Relaxed structures: I-42d AgAlTe2(101) on F-43m AlP(110)

3 cells of AgAlTe2(101) on 6 of AlP(110), with [1-3-1] along [1-1-4]; the film is strained by −0.5% and −1.6% in the plane and +1.0% along its normal. The learned potential PET-MAD placed the film on the substrate, for up to three pairs of terminations. DFT then relaxed up to 6 Å on each side of the interface, with the rest of the substrate held and the rest of the film rigid, and the same atoms of each slab alone.

The interface (24 Ag, 84 Al, 60 P and 48 Te atoms), relaxed in r2SCAN+rVV10:
216
Lattice="3.8633 10.9272 0 -11.59 0 0 0 0 53.76" pbc="T T F"
P -7.732 1.223 6.583
P -3.868 1.223 6.583
P -0.005 1.223 6.583
P -7.732 6.686 6.583
P -3.868 6.686 6.583
P -0.005 6.686 6.583
Al -9.663 2.326 7.191
Al -5.799 2.326 7.191
Al -1.936 2.326 7.191
Al -5.799 7.79 7.191
Al -1.936 7.79 7.191
Al 1.927 7.79 7.191
Al -7.728 0.003 8.605
Al -3.864 0.003 8.605
Al -0.001 0.003 8.605
Al -7.728 5.467 8.605
Al -3.864 5.467 8.605
Al -0.001 5.467 8.605
P -9.66 4.099 8.7
P -5.797 4.099 8.7
P -1.934 4.099 8.7
P -5.797 9.562 8.7
P -1.934 9.562 8.7
P 1.93 9.562 8.7
P -7.727 1.342 10.598
P -3.863 1.342 10.598
P 0 1.342 10.598
Al -9.657 2.717 10.637
Al -5.794 2.717 10.637
Al -1.93 2.717 10.637
P -7.727 6.806 10.598
P -3.863 6.806 10.598
P 0 6.806 10.598
Al -5.794 8.181 10.637
Al -1.93 8.181 10.637
Al 1.933 8.181 10.637
Al -7.727 0 12.545
Al -3.863 0 12.545
Al 0 0 12.545
P -9.658 4.098 12.545
P -5.795 4.098 12.545
P -1.932 4.098 12.545
Al -7.727 5.464 12.545
Al -3.863 5.464 12.545
Al 0 5.464 12.545
P -5.795 9.561 12.545
P -1.932 9.561 12.545
P 1.932 9.561 12.545
P -7.727 1.366 14.477
P -3.863 1.366 14.477
P 0 1.366 14.477
Al -9.658 2.732 14.477
Al -5.795 2.732 14.477
Al -1.932 2.732 14.477
P -7.727 6.83 14.477
P -3.863 6.83 14.477
P 0 6.83 14.477
Al -5.795 8.195 14.477
Al -1.932 8.195 14.477
Al 1.932 8.195 14.477
Al -7.727 0 16.408
Al -3.863 0 16.408
Al 0 0 16.408
P -9.658 4.098 16.408
P -5.795 4.098 16.408
P -1.932 4.098 16.408
Al -7.727 5.464 16.408
Al -3.863 5.464 16.408
Al 0 5.464 16.408
P -5.795 9.561 16.408
P -1.932 9.561 16.408
P 1.932 9.561 16.408
P -7.727 1.366 18.34
P -3.863 1.366 18.34
P 0 1.366 18.34
Al -9.658 2.732 18.34
Al -5.795 2.732 18.34
Al -1.932 2.732 18.34
P -7.727 6.83 18.34
P -3.863 6.83 18.34
P 0 6.83 18.34
Al -5.795 8.195 18.34
Al -1.932 8.195 18.34
Al 1.932 8.195 18.34
Al -3.865 5.43 20.218
P -5.804 9.63 20.199
P -1.883 9.615 20.22
Al -7.705 0.03 20.285
Al -3.816 0.014 20.291
Al -0.025 0.022 20.275
P -9.692 4.08 20.272
P -5.795 4.071 20.302
P -1.945 4.062 20.32
Al -7.753 5.429 20.25
Al -0.021 5.464 20.323
P 1.934 9.52 20.324
P -3.877 7.052 21.916
Al -5.895 8.297 22.12
Al -1.881 8.254 22.115
P -7.675 1.395 22.212
P -0.023 1.357 22.226
Al -9.633 2.724 22.223
P -7.73 6.79 22.16
P -3.848 1.29 22.328
Al -5.709 2.748 22.282
Al -1.957 2.72 22.3
Al 1.893 8.1 22.25
P -0.042 6.736 22.38
Al -3.682 5.759 23.75
Al -7.696 5.314 24.005
P -2.141 9.675 24.032
Al -7.731 10.742 24.043
Al -8.072 0.016 24.104
P -5.521 4.281 24.147
P -5.907 9.338 24.138
P -9.491 3.857 24.242
P -2.03 4.157 24.24
Al 0.169 5.16 24.278
P 1.842 9.419 24.266
Al -0.066 10.819 24.263
Te -2.345 7.694 25.535
Al -3.86 3.764 25.782
Te 0.001 1.647 26.004
Te -7.246 6.721 26.171
Al 2.05 8.038 26.194
Al -8.967 0.958 26.296
Te -4.148 1.316 26.668
Te 0.539 5.905 26.926
Al -8.62 4.974 27.619
Te -5.674 9.682 27.697
Al -1.717 0.866 27.777
Al -3.704 8.105 27.774
Te -3.741 5.401 28.005
Te -8.28 2.481 28.294
Te 1.575 9.364 28.377
Ag -5.956 1.142 29.095
Ag -1.21 5.045 29.135
Ag -7.631 8.55 29.357
Te -2.399 9.369 29.77
Te -1.068 2.318 29.856
Te -7.584 5.908 29.895
Ag -9.971 1.588 30.421
Ag -4.952 5.199 30.563
Ag 0.096 8.83 30.718
Te -5.039 2.543 31.375
Te 0.112 6.186 31.375
Te -6.327 9.828 31.375
Al -2.591 1.864 31.971
Al -9.03 5.507 31.971
Al -3.879 9.149 31.971
Te -9.039 3.002 32.687
Te -3.888 6.644 32.687
Te 1.263 10.286 32.687
Al -6.67 2.166 33.39
Al -1.519 5.808 33.39
Al -7.958 9.451 33.39
Te -1.678 3.271 33.982
Te -8.117 6.914 33.982
Te -2.966 10.556 33.982
Ag 0.843 2.466 34.805
Ag -5.596 6.109 34.805
Ag -0.445 9.751 34.805
Te -5.845 3.445 35.517
Te -0.693 7.087 35.517
Te -7.132 10.729 35.517
Ag -3.239 2.816 36.23
Ag 1.912 6.459 36.23
Ag -4.527 10.101 36.23
Te -3.36 0.169 37.039
Te -9.799 3.812 37.039
Te -4.648 7.454 37.039
Al -7.352 3.132 37.635
Al -2.201 6.775 37.635
Al 2.95 10.417 37.635
Te -7.361 0.628 38.352
Te -2.209 4.27 38.352
Te -8.648 7.912 38.352
Al 0.159 3.434 39.055
Al -6.279 7.077 39.055
Al -1.128 10.719 39.055
Te 0 0.897 39.646
Te -6.438 4.54 39.646
Te -1.287 8.182 39.646
Ag -9.068 0.092 40.47
Ag -3.917 3.735 40.47
Ag 1.234 7.377 40.47
Te -4.166 1.071 41.182
Te 0.985 4.713 41.182
Te -5.454 8.355 41.182
Ag -1.56 0.442 41.894
Ag -7.999 4.085 41.894
Ag -2.848 7.727 41.894
Te -8.112 1.434 42.727
Te -2.961 5.077 42.727
Te 2.19 8.719 42.727
Al -5.671 0.739 43.297
Al -0.52 4.381 43.297
Al -6.958 8.024 43.297
Te -0.482 1.849 44.014
Te -6.921 5.491 44.014
Te -1.77 9.134 44.014
Al -9.674 1.097 44.829
Al -4.523 4.739 44.829
Al 0.628 8.381 44.829
Te -4.531 2.11 45.223
Te 0.62 5.752 45.223
Te -5.819 9.395 45.223
Ag -2.177 0.61 45.758
Ag -8.616 4.252 45.758
Ag -3.464 7.895 45.758
Ag -6.878 1.999 46.405
Ag -1.726 5.642 46.405
Ag -8.165 9.284 46.405
Te -9.368 2.074 47.204
Te -4.217 5.716 47.204
Te 0.934 9.359 47.204

The strained slab of I-42d AgAlTe2(101) alone (24 Ag, 24 Al and 48 Te atoms), relaxed in r2SCAN+rVV10:
96
Lattice="3.8633 10.9272 0 -11.59 0 0 0 0 34.56" pbc="T T F"
Te -0.285 1.443 6.569
Te -6.724 5.084 6.568
Te -1.574 8.726 6.569
Te -4.341 1.646 7.52
Te 0.812 5.289 7.521
Te -5.628 8.931 7.521
Al -9.881 0.516 7.815
Al -4.73 4.159 7.815
Al 0.42 7.802 7.814
Al -1.982 1.004 8.472
Al -8.42 4.648 8.47
Al -3.27 8.291 8.473
Te -8.409 2.084 9.205
Te -3.257 5.726 9.204
Te 1.895 9.368 9.204
Ag -5.806 1.244 9.841
Ag -0.656 4.885 9.842
Ag -7.093 8.525 9.843
Te -1.121 2.246 10.632
Te -7.56 5.889 10.632
Te -2.408 9.532 10.632
Ag -10.112 1.564 11.34
Ag -4.961 5.206 11.341
Ag 0.191 8.848 11.341
Te -5.031 2.553 12.163
Te 0.12 6.196 12.163
Te -6.319 9.838 12.163
Al -2.584 1.874 12.759
Al -9.023 5.516 12.759
Al -3.872 9.159 12.759
Te -9.032 3.012 13.475
Te -3.881 6.654 13.475
Te 1.27 10.296 13.475
Al -6.663 2.176 14.178
Al -1.512 5.818 14.178
Al -7.951 9.461 14.178
Te -1.671 3.281 14.77
Te -8.11 6.924 14.77
Te -2.958 10.566 14.77
Ag 0.851 2.476 15.594
Ag -5.588 6.119 15.594
Ag -0.437 9.761 15.594
Te -5.837 3.455 16.305
Te -0.686 7.097 16.305
Te -7.125 10.739 16.305
Ag -3.231 2.826 17.017
Ag 1.92 6.468 17.017
Ag -4.519 10.111 17.017
Te -3.353 0.179 17.828
Te -9.791 3.822 17.828
Te -4.64 7.464 17.828
Al -7.344 3.143 18.423
Al -2.193 6.785 18.423
Al 2.958 10.427 18.423
Te -7.353 0.638 19.14
Te -2.202 4.28 19.14
Te -8.641 7.922 19.14
Al 0.167 3.444 19.843
Al -6.272 7.087 19.843
Al -1.121 10.729 19.843
Te 0.008 0.907 20.434
Te -6.431 4.55 20.434
Te -1.28 8.192 20.434
Ag -9.061 0.102 21.258
Ag -3.91 3.745 21.258
Ag 1.242 7.387 21.258
Te -4.158 1.081 21.97
Te 0.993 4.723 21.97
Te -5.446 8.365 21.97
Ag -1.553 0.452 22.682
Ag -7.992 4.095 22.682
Ag -2.841 7.737 22.682
Te -8.105 1.444 23.515
Te -2.954 5.087 23.515
Te 2.197 8.729 23.515
Al -5.663 0.749 24.085
Al -0.512 4.391 24.085
Al -6.951 8.034 24.085
Te -0.475 1.859 24.802
Te -6.914 5.501 24.802
Te -1.763 9.144 24.802
Al -9.666 1.107 25.617
Al -4.515 4.749 25.617
Al 0.636 8.391 25.617
Te -4.523 2.12 26.011
Te 0.628 5.762 26.011
Te -5.811 9.405 26.011
Ag -2.169 0.62 26.546
Ag -8.608 4.262 26.546
Ag -3.457 7.905 26.546
Ag -6.87 2.009 27.193
Ag -1.719 5.652 27.193
Ag -8.158 9.294 27.193
Te -9.361 2.084 27.992
Te -4.21 5.726 27.992
Te 0.942 9.369 27.992

The interface (24 Ag, 84 Al, 60 P and 48 Te atoms), relaxed in r2SCAN+rVV10:
216
Lattice="3.8633 10.9272 0 -11.59 0 0 0 0 56" pbc="T T F"
P -7.732 1.223 7.589
P -3.868 1.223 7.589
P -0.005 1.223 7.589
P -7.732 6.686 7.589
P -3.868 6.686 7.589
P -0.005 6.686 7.589
Al -9.663 2.326 8.197
Al -5.799 2.326 8.197
Al -1.936 2.326 8.197
Al -5.799 7.79 8.197
Al -1.936 7.79 8.197
Al 1.927 7.79 8.197
Al -7.728 0.003 9.612
Al -3.864 0.003 9.612
Al -0.001 0.003 9.612
Al -7.728 5.467 9.612
Al -3.864 5.467 9.612
Al -0.001 5.467 9.612
P -9.66 4.099 9.706
P -5.797 4.099 9.706
P -1.934 4.099 9.706
P -5.797 9.562 9.706
P -1.934 9.562 9.706
P 1.93 9.562 9.706
P -7.727 1.342 11.605
P -3.863 1.342 11.605
P 0 1.342 11.605
Al -9.657 2.717 11.644
Al -5.794 2.717 11.644
Al -1.93 2.717 11.644
P -7.727 6.806 11.605
P -3.863 6.806 11.605
P 0 6.806 11.605
Al -5.794 8.181 11.644
Al -1.93 8.181 11.644
Al 1.933 8.181 11.644
Al -7.727 0 13.552
Al -3.863 0 13.552
Al 0 0 13.552
P -9.658 4.098 13.552
P -5.795 4.098 13.552
P -1.932 4.098 13.552
Al -7.727 5.464 13.552
Al -3.863 5.464 13.552
Al 0 5.464 13.552
P -5.795 9.561 13.552
P -1.932 9.561 13.552
P 1.932 9.561 13.552
P -7.727 1.366 15.483
P -3.863 1.366 15.483
P 0 1.366 15.483
Al -9.658 2.732 15.483
Al -5.795 2.732 15.483
Al -1.932 2.732 15.483
P -7.727 6.83 15.483
P -3.863 6.83 15.483
P 0 6.83 15.483
Al -5.795 8.195 15.483
Al -1.932 8.195 15.483
Al 1.932 8.195 15.483
Al -7.727 0 17.415
Al -3.863 0 17.415
Al 0 0 17.415
P -9.658 4.098 17.415
P -5.795 4.098 17.415
P -1.932 4.098 17.415
Al -7.727 5.464 17.415
Al -3.863 5.464 17.415
Al 0 5.464 17.415
P -5.795 9.561 17.415
P -1.932 9.561 17.415
P 1.932 9.561 17.415
P -7.727 1.366 19.347
P -3.863 1.366 19.347
P 0 1.366 19.347
Al -9.658 2.732 19.347
Al -5.795 2.732 19.347
Al -1.932 2.732 19.347
P -7.727 6.83 19.347
P -3.863 6.83 19.347
P 0 6.83 19.347
Al -5.795 8.195 19.347
Al -1.932 8.195 19.347
Al 1.932 8.195 19.347
Al -3.837 5.446 21.244
Al -0.003 10.923 21.248
Al -0.001 -0.001 21.303
P -9.663 4.098 21.285
P -5.79 4.111 21.259
P -1.914 4.063 21.311
Al -7.727 5.474 21.263
Al -0.005 5.467 21.298
P -1.914 9.546 21.295
P -5.79 9.555 21.303
P 1.918 9.555 21.281
Al -3.852 10.915 21.274
P -7.735 6.949 23.149
P -3.789 6.912 23.119
P -7.723 1.412 23.168
P -3.871 1.413 23.166
Al -9.68 2.739 23.238
Al -5.804 2.768 23.206
Al 1.859 8.204 23.241
P 0.024 1.302 23.294
Al -1.892 2.68 23.265
P -0.008 6.747 23.301
Al -5.724 8.239 23.295
Al -1.857 8.238 23.293
Al -7.83 5.217 24.644
Al -3.833 5.222 24.645
Al 0.008 10.632 24.713
Al -7.695 0 25.037
P -5.825 4.221 25.043
Al -7.71 10.669 25.128
Al -0.044 5.237 25.172
P 1.905 9.414 25.225
P -9.637 3.946 25.271
P -2.015 3.939 25.268
P -5.672 9.473 25.294
P -1.954 9.523 25.268
Ag -8.667 1.98 26.733
Ag -0.018 9.237 27.013
Ag -4.657 4.141 27.341
Te -5.954 1.648 27.377
Ag -1.931 2.737 27.417
Te 0.257 0.857 27.474
Te -0.209 6.561 27.485
Ag -4.448 9.219 27.521
Te -4.322 6.576 28.694
Ag 1.964 6.003 28.941
Te 0.709 10.847 29.075
Te -9.278 3.358 29.216
Al 3.23 10.213 29.437
Al -1.839 6.069 29.46
Al -7.015 2.163 29.686
Te -1.922 3.548 30.112
Te -3.381 10.482 30.118
Te -8.109 7.682 30.275
Al 0.457 2.814 30.943
Al -5.89 6.389 30.862
Al -0.913 10 30.942
Te -6.047 3.824 31.52
Te -0.932 7.444 31.498
Te -11.222 0.324 31.596
Ag -3.558 3.028 32.346
Ag 1.593 6.671 32.346
Ag -4.846 10.313 32.346
Te -3.807 0.364 33.058
Te 1.344 4.007 33.058
Te -5.095 7.649 33.058
Ag -7.641 3.378 33.77
Ag -2.49 7.021 33.77
Ag 2.662 10.663 33.77
Te -7.762 0.732 34.58
Te -2.611 4.374 34.58
Te 2.541 8.016 34.58
Al -5.314 0.052 35.176
Al -0.163 3.695 35.176
Al -6.602 7.337 35.176
Te -0.172 1.19 35.892
Te -6.611 4.832 35.892
Te -1.46 8.475 35.892
Al -9.393 0.354 36.595
Al -4.242 3.996 36.595
Al 0.909 7.639 36.595
Te -4.401 1.46 37.187
Te 0.75 5.102 37.187
Te -5.689 8.744 37.187
Ag -1.88 0.654 38.011
Ag -8.319 4.297 38.011
Ag -3.168 7.939 38.011
Te -8.568 1.633 38.723
Te -3.416 5.275 38.723
Te 1.735 8.917 38.723
Ag -5.962 1.004 39.435
Ag -0.811 4.647 39.435
Ag -7.25 8.289 39.435
Te -0.932 2 40.245
Te -7.371 5.642 40.245
Te -2.22 9.285 40.245
Al -10.075 1.321 40.841
Al -4.924 4.963 40.841
Al 0.228 8.605 40.841
Te -4.933 2.458 41.557
Te 0.219 6.101 41.557
Te -6.22 9.743 41.557
Al -2.563 1.622 42.26
Al -9.002 5.265 42.26
Al -3.851 8.907 42.26
Te -9.161 2.728 42.852
Te -4.01 6.37 42.852
Te 1.141 10.013 42.852
Ag -6.646 1.899 43.693
Ag -1.495 5.541 43.693
Ag -7.934 9.184 43.693
Te -1.714 2.864 44.391
Te -8.153 6.506 44.391
Te -3.001 10.149 44.391
Ag -10.66 2.413 45.166
Ag -5.509 6.056 45.166
Ag -0.357 9.698 45.166
Te -5.575 3.33 45.823
Te -0.424 6.973 45.823
Te -6.863 10.615 45.823
Al -3.161 2.462 46.557
Al 1.99 6.105 46.557
Al -4.449 9.747 46.557
Al -7.547 2.464 47.207
Al -2.395 6.106 47.207
Al 2.756 9.749 47.207
Te -3.351 0.019 47.49
Te -9.79 3.662 47.49
Te -4.639 7.304 47.49
Te -7.335 0.273 48.459
Te -2.184 3.916 48.459
Te -8.623 7.558 48.459

The strained slab of I-42d AgAlTe2(101) alone (24 Ag, 24 Al and 48 Te atoms), relaxed in r2SCAN+rVV10:
96
Lattice="3.8633 10.9272 0 -11.59 0 0 0 0 34.56" pbc="T T F"
Te -5.875 2.476 6.567
Te -0.723 6.118 6.567
Te -7.162 9.761 6.567
Ag -10.233 1.204 7.326
Ag -5.082 4.846 7.326
Ag 0.069 8.489 7.326
Ag -3.565 2.451 8.014
Ag 1.586 6.094 8.014
Ag -4.853 9.736 8.014
Te -9.389 3.372 8.54
Te -4.238 7.014 8.54
Te 0.913 10.656 8.54
Al -6.907 2.513 8.935
Al -1.756 6.155 8.935
Al 3.395 9.798 8.935
Te -6.999 0.008 9.764
Te -1.848 3.65 9.764
Te -8.287 7.293 9.764
Al 0.528 2.771 10.475
Al -5.91 6.413 10.475
Al -0.759 10.056 10.475
Te -11.21 0.229 11.038
Te -6.059 3.872 11.038
Te -0.907 7.514 11.038
Ag -3.533 3.084 11.882
Ag 1.618 6.726 11.882
Ag -4.821 10.369 11.882
Te -3.782 0.42 12.594
Te 1.369 4.062 12.594
Te -5.07 7.705 12.594
Ag -7.616 3.434 13.306
Ag -2.464 7.076 13.306
Ag 2.687 10.719 13.306
Te -7.737 0.787 14.116
Te -2.586 4.43 14.116
Te 2.566 8.072 14.116
Al -5.289 0.108 14.712
Al -0.138 3.75 14.712
Al -6.577 7.393 14.712
Te -0.147 1.245 15.428
Te -6.586 4.888 15.428
Te -1.435 8.53 15.428
Al -9.368 0.41 16.132
Al -4.217 4.052 16.132
Al 0.934 7.694 16.132
Te -4.376 1.515 16.723
Te 0.775 5.158 16.723
Te -5.664 8.8 16.723
Ag -1.855 0.71 17.547
Ag -8.294 4.352 17.547
Ag -3.143 7.995 17.547
Te -8.542 1.688 18.259
Te -3.391 5.33 18.259
Te 1.76 8.973 18.259
Ag -5.937 1.06 18.971
Ag -0.786 4.702 18.971
Ag -7.225 8.345 18.971
Te -0.907 2.056 19.781
Te -7.346 5.698 19.781
Te -2.195 9.34 19.781
Al -10.05 1.376 20.377
Al -4.899 5.019 20.377
Al 0.253 8.661 20.377
Te -4.907 2.514 21.093
Te 0.244 6.156 21.093
Te -6.195 9.799 21.093
Al -2.538 1.678 21.796
Al -8.977 5.32 21.796
Al -3.826 8.963 21.796
Te -9.136 2.784 22.388
Te -3.985 6.426 22.388
Te 1.166 10.068 22.388
Ag -6.621 1.954 23.23
Ag -1.47 5.597 23.23
Ag -7.909 9.239 23.23
Te -1.689 2.92 23.927
Te -8.127 6.562 23.927
Te -2.976 10.204 23.927
Ag -10.634 2.469 24.703
Ag -5.483 6.112 24.703
Ag -0.332 9.754 24.703
Te -5.55 3.386 25.359
Te -0.399 7.028 25.359
Te -6.838 10.671 25.359
Al -3.136 2.518 26.093
Al 2.015 6.16 26.093
Al -4.424 9.803 26.093
Al -7.521 2.519 26.743
Al -2.37 6.162 26.743
Al 2.781 9.804 26.743
Te -3.326 0.075 27.026
Te -9.765 3.717 27.026
Te -4.614 7.36 27.026
Te -7.31 0.329 27.995
Te -2.159 3.971 27.995
Te -8.598 7.614 27.995
